Relaxed surfaces of MgSrZr2LuN5 (R3m)

Miller indices refer to the conventional cell with roughly a = 3.3 Å, c = 41.4 Å. A slab's termination, or an adsorbate's site, needn't be the most stable one. Unless it was free, the lattice is the bulk crystal's, which may come from another functional.

A (1 0 -1 10) slab (5 Lu, 5 Mg, 25 N, 5 Sr and 10 Zr atoms), relaxed in r2SCAN with the first 10 atoms held:
50
Lattice="3.3082 0 0 0 16.7858 0 0 0 25.2807" pbc="T T F"
N 0 3.903 12.412
Zr 1.654 5.4 12.538
Lu 1.654 8.81 12.501
N 0 6.966 12.615
N 0 10.313 12.623
Sr 1.654 1.837 12.68
Mg 1.654 11.907 12.681
N 0 13.618 12.659
Zr 1.654 15.1 12.795
N 0 16.672 12.868
Sr 1.654 15.241 7.655
N 0 0.7 7.786
Lu 1.654 5.547 7.885
Zr 1.654 2.081 7.953
N 0 3.75 7.98
N 0 7.034 7.979
Mg 1.654 8.748 8.125
N 0 10.383 8.114
Zr 1.654 11.775 8.246
N 0 13.391 8.165
N 1.654 2.257 10.048
Zr 0 3.778 10.174
N 1.654 5.344 10.232
Lu 0 7.193 10.184
Sr 0 0.151 10.265
N 1.654 8.675 10.32
N 1.654 11.978 10.318
Mg 0 10.295 10.378
Zr 0 13.545 10.382
N 1.654 15.024 10.45
N 1.654 5.526 14.784
Lu 0 10.455 14.853
Zr 0 6.952 14.962
N 1.654 8.59 15.011
N 1.654 11.941 14.985
Mg 0 13.495 15.014
N 1.654 15.245 14.968
Sr 0 3.531 15.072
Zr 0 16.696 15.132
N 1.654 1.532 15.238
N 0 7.131 17.127
Zr 1.654 8.712 17.098
N 0 10.142 17.226
Lu 1.654 12.079 17.218
N 0 13.554 17.233
Mg 1.654 15.033 17.212
N 0 0.091 17.275
Zr 1.654 1.601 17.338
N 0 3.124 17.518
Sr 1.654 5.157 17.738

A (11-20) slab (7 Lu, 7 Mg, 35 N, 7 Sr and 14 Zr atoms), relaxed in r2SCAN:
70
Lattice="5.7299 0 0 1.91 13.8045 0 0 0 25.3245" pbc="T T F"
Sr 1.718 5.389 7.241
N 5.475 3.731 7.695
N 4.082 7.478 7.683
Lu 3.971 11.441 7.777
N 1.888 1.392 7.923
Zr 3.697 2.51 7.909
Zr 5.84 8.602 7.887
N 1.904 9.763 7.861
N 5.771 12.582 7.86
Mg 5.664 0.023 8.102
N 2.727 3.905 9.11
Sr 4.703 5.57 9.144
Zr 2.959 8.505 9.136
Zr 0.861 2.656 9.201
N 6.736 7.326 9.221
N 4.852 9.841 9.278
Lu 6.761 11.32 9.328
N 2.958 12.51 9.324
Mg 2.858 0.028 9.391
N 4.666 1.441 9.385
Sr 1.892 5.559 10.901
N 5.631 3.858 11.006
N 3.903 7.386 11.005
Lu 3.87 11.353 11.029
N 5.765 12.53 11.043
Mg 0.018 0.027 11.115
N 1.87 1.475 11.054
Zr 3.805 2.591 11.086
Zr 5.768 8.51 11.061
N 1.951 9.771 11.055
Mg 2.862 0.006 12.662
N 4.706 1.45 12.662
Zr 0.964 2.639 12.662
N 2.824 3.848 12.662
Sr 4.755 5.56 12.662
N 6.701 7.373 12.662
Zr 2.901 8.537 12.662
N 4.844 9.767 12.662
Lu 6.732 11.332 12.662
N 2.909 12.545 12.662
Mg 0.018 0.027 14.21
Zr 3.805 2.591 14.239
N 1.87 1.475 14.27
N 5.631 3.858 14.318
N 3.903 7.386 14.32
Zr 5.768 8.51 14.263
N 1.951 9.771 14.27
Lu 3.87 11.353 14.295
N 5.765 12.53 14.281
Sr 1.892 5.559 14.424
Mg 2.858 0.028 15.934
N 4.666 1.441 15.94
N 4.852 9.841 16.046
Lu 6.761 11.32 15.997
N 2.958 12.51 16
Zr 0.861 2.656 16.124
N 6.736 7.326 16.104
N 2.727 3.905 16.214
Sr 4.703 5.57 16.181
Zr 2.959 8.505 16.189
Mg 5.664 0.023 17.223
N 1.888 1.392 17.402
Zr 3.697 2.51 17.415
Zr 5.84 8.602 17.438
N 1.904 9.763 17.464
Lu 3.971 11.441 17.548
N 5.771 12.582 17.464
N 5.475 3.731 17.63
N 4.082 7.478 17.641
Sr 1.718 5.389 18.084

A (0001) slab (2 Lu, 2 Mg, 10 N, 2 Sr and 4 Zr atoms), relaxed in r2SCAN with the first 8 atoms held:
20
Lattice="3.3082 0 0 0 5.7299 0 0 0 29.2045" pbc="T T F"
N 0 0 11.955
N 1.654 2.865 11.955
Lu 0 1.91 13.536
Lu 1.654 4.775 13.536
N 1.654 0.955 14.702
N 0 3.82 14.702
Mg 0 0 15.981
Mg 1.654 2.865 15.981
Sr 0 0.115 7.999
N 1.654 4.848 9.486
N 0 1.851 9.651
Zr 0 3.74 10.615
Zr 1.654 0.955 10.782
N 0 1.93 17.318
N 1.654 4.731 17.418
Zr 1.654 0.958 18.464
Zr 0 3.896 18.651
N 0 0.07 19.627
N 1.654 2.761 19.816
Sr 0 1.773 21.26

A (10-17) slab (4 Lu, 4 Mg, 20 N, 4 Sr and 8 Zr atoms), relaxed in r2SCAN with the first 15 atoms held:
40
Lattice="3.3082 0 0 -1.6541 15.3379 0 0 0 25.6613" pbc="T T F"
N 0 7.981 10.95
Lu 1.654 9.82 11.12
N 0 11.286 11.471
Mg 1.654 12.853 11.774
N 0 14.546 12.015
Zr 0 0.653 12.376
N 1.654 2.195 12.691
Sr 0 4.152 12.804
N 1.654 6.234 12.857
Zr 0 7.693 13.211
N 1.654 9.229 13.528
Lu 0 11.069 13.699
N 1.654 12.535 14.05
Mg 0 14.102 14.352
N 0 0.457 14.593
N 1.654 4.121 7.751
Zr 0.001 5.249 8.085
N 1.654 6.95 8.486
Lu 0 8.579 8.639
N 1.654 10.062 8.947
Mg 0 11.693 9.328
N 1.654 13.281 9.585
Sr 1.654 2.741 9.781
Zr 0 14.658 9.928
N 0 0.825 10.182
N 0 4.981 10.261
Zr 1.654 6.396 10.606
Zr 1.654 1.871 14.854
N 0 3.443 15.348
N 0 7.524 15.472
Sr 1.654 5.571 15.584
Zr 1.654 9.052 15.645
N 0 10.445 16
Lu 1.654 12.317 16.272
N 0 13.775 16.535
Mg 1.654 15.194 16.725
N 1.654 1.648 17.1
Zr 0 2.992 17.349
N 1.654 4.524 18.058
Sr 0 5.867 19.04

A (10-17) slab (4 Lu, 4 Mg, 20 N, 4 Sr and 8 Zr atoms), relaxed in r2SCAN with the first 15 atoms held:
40
Lattice="3.3082 0 0 -1.6541 15.3379 0 0 0 25.6613" pbc="T T F"
N 0 7.981 10.95
Lu 1.654 9.82 11.12
N 0 11.286 11.471
Mg 1.654 12.853 11.774
N 0 14.546 12.015
Zr 0 0.653 12.376
N 1.654 2.195 12.691
Sr 0 4.152 12.804
N 1.654 6.234 12.857
Zr 0 7.693 13.211
N 1.654 9.229 13.528
Lu 0 11.069 13.699
N 1.654 12.535 14.05
Mg 0 14.102 14.352
N 0 0.457 14.593
N 1.654 4.127 7.743
Zr 0 5.244 8.088
N 1.654 6.954 8.487
Lu 0 8.575 8.639
N 1.654 10.067 8.948
Mg 0 11.691 9.327
N 1.654 13.281 9.584
Sr 1.654 2.739 9.79
Zr 0 14.657 9.928
N 0 0.827 10.177
N 0 4.98 10.254
Zr 1.654 6.402 10.612
Zr 1.654 1.871 14.859
N 0 3.445 15.354
N 0 7.526 15.455
Sr 1.654 5.576 15.613
Zr 1.654 9.049 15.645
N 0 10.445 15.996
Lu 1.654 12.314 16.272
N 0 13.772 16.534
Mg 1.654 15.191 16.726
N 1.654 1.634 17.095
Zr 0 2.984 17.356
N 1.654 4.49 18.082
Sr 0 5.795 19.142
